Relaxed structures: I4/mmm Ca2ZnN2(001) on P-4m2 AlInAs2(100) [zincblende (110)]

6 cells of Ca2ZnN2(001) on 3 of AlInAs2(100), with [010] along [011]; the film is strained by +1.1% and −4.9% in the plane and +0.8% along its normal. The learned potential PET-MAD placed the film on the substrate, for up to three pairs of terminations. DFT then relaxed up to 6 Å on each side of the interface, with the rest of the substrate held and the rest of the film rigid, and the same atoms of each slab alone.

The interface (18 Al, 36 As, 48 Ca, 18 In, 48 N and 24 Zn atoms), relaxed in r2SCAN+rVV10:
192
Lattice="4.1398 5.8982 0 -8.2796 5.8982 0 0 0 64" pbc="T T F"
As -2.072 4.077 7.647
As 2.068 4.076 7.647
As -2.072 9.975 7.647
In -4.142 5.458 8.302
In -0.002 5.458 8.302
In -4.142 11.356 8.302
Al -2.068 2.947 9.829
Al -6.208 8.846 9.829
Al -2.068 8.846 9.829
As 0.001 1.599 9.893
As -4.139 7.498 9.893
As 0.001 7.498 9.893
As -2.066 4.267 11.951
As 2.074 4.267 11.951
In -4.136 5.884 11.989
In 0.004 5.884 11.989
As -2.066 10.165 11.951
In -4.136 11.782 11.989
As 0 1.601 14.035
Al -2.07 2.949 14.035
Al 2.07 2.949 14.035
As -4.14 7.499 14.035
As 0 7.499 14.035
Al -2.07 8.847 14.035
In 0 0 16.105
As -2.07 4.297 16.105
As 2.07 4.297 16.105
In -4.14 5.898 16.105
In 0 5.898 16.105
As -2.07 10.195 16.105
As 0 1.601 18.174
Al -2.07 2.949 18.174
Al 2.07 2.949 18.174
As -4.14 7.499 18.174
As 0 7.499 18.174
Al -2.07 8.847 18.174
In 0 0 20.244
As -2.07 4.297 20.244
As 2.07 4.297 20.244
In -4.14 5.898 20.244
In 0 5.898 20.244
As -2.07 10.195 20.244
As 0 1.601 22.314
Al -2.07 2.949 22.314
Al 2.07 2.949 22.314
As -4.14 7.499 22.314
As 0 7.499 22.314
Al -2.07 8.847 22.314
In 0 0 24.384
As -2.07 4.297 24.384
As 2.07 4.297 24.384
In -4.14 5.898 24.384
In 0 5.898 24.384
As -2.07 10.195 24.384
Al -2.075 2.928 26.407
As -4.146 7.528 26.429
Al -2.054 8.845 26.426
As 0.001 1.59 26.466
Al 2.065 2.979 26.536
As 0.007 7.461 26.473
As -2.116 4.376 28.405
In 0.071 5.793 28.518
In 4.05 5.889 28.548
As -2.081 10.268 28.456
In -4.174 6.026 28.566
As 2.091 4.163 28.769
Al -2.035 2.577 30.002
Al -2.054 8.433 30.03
As 0.042 7.371 30.629
As -0.041 1.448 30.728
As -4.046 7.316 30.844
Al -6.223 8.794 31.108
N 2.053 3.33 32.889
Ca 1.702 5.947 33.033
Ca -3.715 9.696 33.19
Ca -0.456 2.802 33.338
Ca -3.131 4.84 33.253
Ca -5.904 6.571 33.282
Ca -1.046 7.7 33.4
N -5.526 4.257 33.53
N -2.779 2.391 33.611
N -0.042 0.269 33.731
N -0.645 5.24 33.665
N -3.559 7.29 33.777
Zn 2.078 3.379 34.877
Zn -2.784 2.366 35.427
Zn -5.545 4.257 35.368
Zn -0.051 0.308 35.52
Zn -0.691 5.249 35.47
Zn -3.515 7.269 35.56
N 2.035 3.308 36.702
N -2.789 2.319 37.247
N -5.567 4.296 37.191
N -0.041 0.361 37.339
N -0.716 5.267 37.297
Ca -0.382 2.81 37.418
Ca 1.688 5.78 37.408
Ca -5.91 6.739 37.413
N -3.503 7.25 37.37
Ca -3.829 9.703 37.42
Ca -3.136 4.791 37.476
Ca -1.075 7.723 37.485
Ca -0.038 0.36 39.654
Ca -2.798 2.326 39.654
Ca 2.032 3.309 39.654
Ca -5.558 4.292 39.654
Ca -0.728 5.275 39.654
Ca -3.488 7.241 39.654
N -0.382 2.817 39.88
N -3.142 4.783 39.88
N 1.688 5.766 39.88
N -5.902 6.749 39.88
N -1.072 7.732 39.88
N -3.832 9.698 39.88
Zn -0.383 2.816 41.708
Zn -3.143 4.782 41.708
Zn 1.687 5.765 41.708
Zn -5.903 6.748 41.708
Zn -1.073 7.731 41.708
Zn -3.833 9.697 41.708
N -0.383 2.817 43.537
N -3.142 4.784 43.537
N 1.687 5.767 43.537
N -5.902 6.75 43.537
N -1.073 7.733 43.537
N -3.832 9.699 43.537
Ca -0.038 0.36 43.761
Ca -2.798 2.326 43.761
Ca 2.032 3.309 43.761
Ca -5.558 4.292 43.761
Ca -0.728 5.275 43.761
Ca -3.488 7.241 43.761
Ca -0.383 2.817 45.968
Ca -3.143 4.784 45.968
Ca 1.687 5.766 45.968
Ca -5.902 6.75 45.968
Ca -1.073 7.733 45.968
Ca -3.833 9.699 45.968
N -0.037 0.36 46.194
N -2.797 2.326 46.194
N 2.033 3.309 46.194
N -5.557 4.292 46.194
N -0.727 5.275 46.194
N -3.487 7.241 46.194
Zn -0.038 0.358 48.022
Zn -2.798 2.324 48.022
Zn 2.032 3.307 48.022
Zn -5.558 4.29 48.022
Zn -0.728 5.274 48.022
Zn -3.488 7.24 48.022
N -0.037 0.36 49.851
N -2.797 2.326 49.851
N 2.032 3.309 49.851
N -5.557 4.292 49.851
N -0.728 5.275 49.851
N -3.487 7.241 49.851
Ca -0.383 2.817 50.075
Ca -3.143 4.783 50.075
Ca 1.687 5.766 50.075
Ca -5.903 6.749 50.075
Ca -1.073 7.732 50.075
Ca -3.833 9.698 50.075
Ca -0.038 0.36 52.259
Ca -2.798 2.326 52.259
Ca 2.032 3.309 52.259
Ca -5.558 4.292 52.259
Ca -0.728 5.275 52.259
Ca -3.488 7.241 52.259
N -0.381 2.816 52.473
N -3.141 4.782 52.473
N 1.688 5.765 52.473
N -5.901 6.748 52.473
N -1.071 7.731 52.473
N -3.831 9.697 52.473
Zn -0.382 2.821 54.292
Zn -3.142 4.787 54.292
Zn 1.688 5.77 54.292
Zn -5.902 6.753 54.292
Zn -1.072 7.736 54.292
Zn -3.832 9.702 54.292
N -0.382 2.824 56.12
N -3.142 4.79 56.12
N 1.688 5.773 56.12
N -5.902 6.756 56.12
N -1.072 7.739 56.12
N -3.832 9.706 56.12
Ca -0.036 0.367 56.384
Ca -2.796 2.333 56.384
Ca 2.033 3.316 56.384
Ca -5.556 4.299 56.384
Ca -0.726 5.282 56.384
Ca -3.486 7.248 56.384

The strained slab of I4/mmm Ca2ZnN2(001) alone (48 Ca, 48 N and 24 Zn atoms), relaxed in r2SCAN+rVV10:
120
Lattice="4.1398 5.8982 0 -8.2796 5.8982 0 0 0 38.4" pbc="T T F"
Ca -0.384 2.823 7.694
Ca -3.144 4.79 7.694
Ca 1.686 5.772 7.695
Ca -5.904 6.755 7.694
Ca -1.074 7.739 7.694
Ca -3.834 9.704 7.694
N -0.04 0.367 7.93
N -2.799 2.333 7.93
N 2.03 3.316 7.93
N -5.559 4.299 7.93
N -0.729 5.282 7.93
N -3.489 7.248 7.93
Zn -0.039 0.363 9.757
Zn -2.799 2.329 9.757
Zn 2.031 3.312 9.757
Zn -5.559 4.295 9.757
Zn -0.729 5.278 9.757
Zn -3.489 7.244 9.757
N -0.038 0.36 11.579
N -2.798 2.326 11.579
N 2.032 3.309 11.579
N -5.558 4.292 11.579
N -0.728 5.275 11.579
N -3.488 7.241 11.579
Ca -0.383 2.818 11.806
Ca -3.143 4.784 11.806
Ca 1.687 5.767 11.806
Ca -5.903 6.75 11.806
Ca -1.073 7.733 11.806
Ca -3.833 9.699 11.806
Ca -0.038 0.36 13.99
Ca -2.798 2.326 13.99
Ca 2.031 3.309 13.99
Ca -5.558 4.292 13.99
Ca -0.728 5.275 13.99
Ca -3.488 7.241 13.99
N -0.383 2.817 14.216
N -3.143 4.783 14.216
N 1.687 5.766 14.216
N -5.902 6.749 14.216
N -1.073 7.732 14.216
N -3.833 9.698 14.216
Zn -0.384 2.816 16.044
Zn -3.144 4.782 16.044
Zn 1.686 5.765 16.044
Zn -5.904 6.748 16.044
Zn -1.074 7.731 16.044
Zn -3.834 9.697 16.044
N -0.383 2.817 17.873
N -3.143 4.783 17.873
N 1.687 5.766 17.873
N -5.903 6.75 17.873
N -1.073 7.733 17.873
N -3.833 9.699 17.873
Ca -0.039 0.36 18.097
Ca -2.798 2.326 18.097
Ca 2.031 3.309 18.097
Ca -5.558 4.292 18.097
Ca -0.728 5.275 18.097
Ca -3.488 7.241 18.097
Ca -0.383 2.817 20.304
Ca -3.143 4.783 20.304
Ca 1.687 5.766 20.304
Ca -5.903 6.749 20.304
Ca -1.073 7.732 20.304
Ca -3.833 9.698 20.304
N -0.038 0.359 20.529
N -2.798 2.326 20.529
N 2.032 3.309 20.529
N -5.558 4.292 20.529
N -0.728 5.275 20.529
N -3.488 7.241 20.529
Zn -0.039 0.358 22.358
Zn -2.799 2.324 22.358
Zn 2.031 3.307 22.358
Zn -5.559 4.29 22.358
Zn -0.729 5.273 22.358
Zn -3.489 7.239 22.358
N -0.038 0.36 24.186
N -2.798 2.326 24.186
N 2.032 3.309 24.186
N -5.558 4.292 24.186
N -0.728 5.275 24.186
N -3.488 7.241 24.186
Ca -0.384 2.817 24.411
Ca -3.143 4.783 24.411
Ca 1.686 5.766 24.411
Ca -5.903 6.749 24.411
Ca -1.073 7.732 24.411
Ca -3.833 9.698 24.411
Ca -0.038 0.36 26.594
Ca -2.798 2.326 26.594
Ca 2.031 3.309 26.594
Ca -5.558 4.292 26.594
Ca -0.728 5.275 26.594
Ca -3.488 7.241 26.594
N -0.382 2.816 26.808
N -3.142 4.782 26.808
N 1.688 5.765 26.808
N -5.902 6.748 26.808
N -1.072 7.731 26.808
N -3.832 9.697 26.808
Zn -0.383 2.821 28.628
Zn -3.143 4.787 28.628
Zn 1.687 5.77 28.628
Zn -5.902 6.753 28.628
Zn -1.073 7.736 28.628
Zn -3.833 9.702 28.628
N -0.383 2.824 30.456
N -3.143 4.79 30.456
N 1.687 5.773 30.456
N -5.903 6.756 30.456
N -1.073 7.739 30.456
N -3.833 9.706 30.456
Ca -0.037 0.367 30.72
Ca -2.797 2.333 30.72
Ca 2.033 3.316 30.72
Ca -5.557 4.299 30.72
Ca -0.727 5.282 30.72
Ca -3.487 7.248 30.72

The interface (18 Al, 36 As, 48 Ca, 18 In, 48 N and 24 Zn atoms), relaxed in r2SCAN+rVV10:
192
Lattice="4.1398 5.8982 0 -8.2796 5.8982 0 0 0 64" pbc="T T F"
As -0.004 1.471 7.669
As -4.144 7.369 7.669
As -0.004 7.369 7.669
Al -2.074 2.555 8.412
Al -6.213 8.454 8.412
Al -2.074 8.454 8.412
In 0.002 0.035 9.9
In -4.138 5.933 9.9
In 0.002 5.933 9.9
As -2.07 4.321 10.079
As 2.07 4.321 10.079
As -2.069 10.219 10.079
As 0 1.577 12.066
Al -2.07 2.933 12.121
As -4.14 7.475 12.066
As 0 7.475 12.066
Al -6.21 8.831 12.121
Al -2.07 8.831 12.121
In 0 0 14.164
As -2.07 4.297 14.164
As 2.07 4.297 14.164
In -4.14 5.898 14.164
In 0 5.898 14.164
As -2.07 10.195 14.164
As 0 1.601 16.234
Al -2.07 2.949 16.234
Al 2.07 2.949 16.234
As -4.14 7.499 16.234
As 0 7.499 16.234
Al -2.07 8.847 16.234
In 0 0 18.304
As -2.07 4.297 18.304
As 2.07 4.297 18.304
In -4.14 5.898 18.304
In 0 5.898 18.304
As -2.07 10.195 18.304
As 0 1.601 20.374
Al -2.07 2.949 20.374
Al 2.07 2.949 20.374
As -4.14 7.499 20.374
As 0 7.499 20.374
Al -2.07 8.847 20.374
In 0 0 22.444
As -2.07 4.297 22.444
As 2.07 4.297 22.444
In -4.14 5.898 22.444
In 0 5.898 22.444
As -2.07 10.195 22.444
As 0 1.601 24.514
Al -2.07 2.949 24.514
Al 2.07 2.949 24.514
As -4.14 7.499 24.514
As 0 7.499 24.514
Al -2.07 8.847 24.514
As 2.068 4.361 26.523
As -2.082 10.204 26.544
As -2.083 4.278 26.565
In -4.146 5.894 26.555
In -0.029 5.923 26.647
In 0.015 0.051 26.655
Al -2.111 2.881 28.594
Al 2.034 3.144 28.641
As -4.193 7.608 28.584
Al -2.069 8.855 28.59
As 0.037 1.661 28.753
As -0.049 7.426 28.813
In -4.148 5.548 30.094
As -2.145 4.068 30.679
As -2.089 10.08 30.668
As 2.171 4.257 30.778
In -0.096 5.659 30.894
In -8.153 6.014 30.901
N 0.328 0.753 33.047
Ca -0.009 3.212 33.056
Ca -0.685 8.345 33.094
N -0.329 5.791 33.156
Ca -5.463 7.211 33.161
Ca -2.778 5.192 33.35
Ca 2.057 6.159 33.285
Ca -3.463 9.963 33.325
N -3.068 7.628 33.585
N -2.362 2.697 33.707
N -5.207 4.805 33.686
N 2.336 3.675 33.772
Zn 0.359 0.763 34.998
Zn -0.329 5.798 35.069
Zn -3.097 7.624 35.403
Zn -2.416 2.714 35.493
Zn 2.377 3.701 35.546
Zn -5.189 4.763 35.48
N 0.327 0.779 36.825
N -0.35 5.696 36.892
N -3.123 7.662 37.226
N -2.422 2.743 37.313
N -5.191 4.713 37.295
Ca -0.019 3.242 37.356
N 2.391 3.736 37.354
Ca -2.776 5.196 37.426
Ca 2.059 6.185 37.376
Ca -5.529 7.174 37.417
Ca -0.7 8.17 37.414
Ca -3.468 10.107 37.418
Ca 0.331 0.781 39.62
Ca -2.429 2.747 39.62
Ca 2.401 3.73 39.62
Ca -5.189 4.713 39.62
Ca -0.359 5.696 39.62
Ca -3.119 7.662 39.62
N -0.013 3.238 39.845
N -2.773 5.204 39.845
N 2.057 6.187 39.845
N -5.533 7.17 39.845
N -0.703 8.153 39.845
N -3.463 10.12 39.845
Zn -0.015 3.237 41.674
Zn -2.774 5.203 41.674
Zn 2.055 6.186 41.674
Zn -5.534 7.169 41.674
Zn -0.704 8.152 41.674
Zn -3.464 10.118 41.674
N -0.014 3.239 43.502
N -2.774 5.205 43.502
N 2.056 6.188 43.502
N -5.534 7.171 43.502
N -0.704 8.154 43.502
N -3.464 10.12 43.502
Ca 0.331 0.781 43.727
Ca -2.429 2.747 43.727
Ca 2.401 3.73 43.727
Ca -5.189 4.713 43.727
Ca -0.359 5.696 43.727
Ca -3.119 7.662 43.727
Ca -0.014 3.238 45.933
Ca -2.774 5.205 45.933
Ca 2.056 6.188 45.933
Ca -5.534 7.171 45.933
Ca -0.704 8.154 45.933
Ca -3.464 10.12 45.933
N 0.332 0.781 46.159
N -2.428 2.747 46.159
N 2.401 3.73 46.159
N -5.188 4.713 46.159
N -0.358 5.696 46.159
N -3.118 7.662 46.159
Zn 0.33 0.779 47.988
Zn -2.429 2.745 47.988
Zn 2.4 3.728 47.988
Zn -5.189 4.712 47.988
Zn -0.359 5.694 47.988
Zn -3.119 7.661 47.988
N 0.331 0.781 49.816
N -2.429 2.747 49.816
N 2.401 3.73 49.816
N -5.189 4.713 49.816
N -0.359 5.696 49.816
N -3.119 7.662 49.816
Ca -0.014 3.238 50.041
Ca -2.774 5.204 50.041
Ca 2.056 6.187 50.041
Ca -5.534 7.17 50.041
Ca -0.704 8.153 50.041
Ca -3.464 10.12 50.041
Ca 0.331 0.781 52.224
Ca -2.429 2.747 52.224
Ca 2.401 3.73 52.224
Ca -5.189 4.713 52.224
Ca -0.359 5.696 52.224
Ca -3.119 7.662 52.224
N -0.013 3.237 52.438
N -2.773 5.203 52.438
N 2.057 6.186 52.438
N -5.532 7.169 52.438
N -0.703 8.152 52.438
N -3.463 10.118 52.438
Zn -0.013 3.242 54.258
Zn -2.773 5.208 54.258
Zn 2.057 6.191 54.258
Zn -5.533 7.174 54.258
Zn -0.703 8.157 54.258
Zn -3.463 10.123 54.258
N -0.014 3.245 56.085
N -2.774 5.211 56.085
N 2.056 6.194 56.085
N -5.533 7.178 56.085
N -0.704 8.161 56.085
N -3.463 10.127 56.085
Ca 0.332 0.788 56.349
Ca -2.428 2.754 56.349
Ca 2.402 3.737 56.349
Ca -5.188 4.72 56.349
Ca -0.358 5.703 56.349
Ca -3.118 7.669 56.349
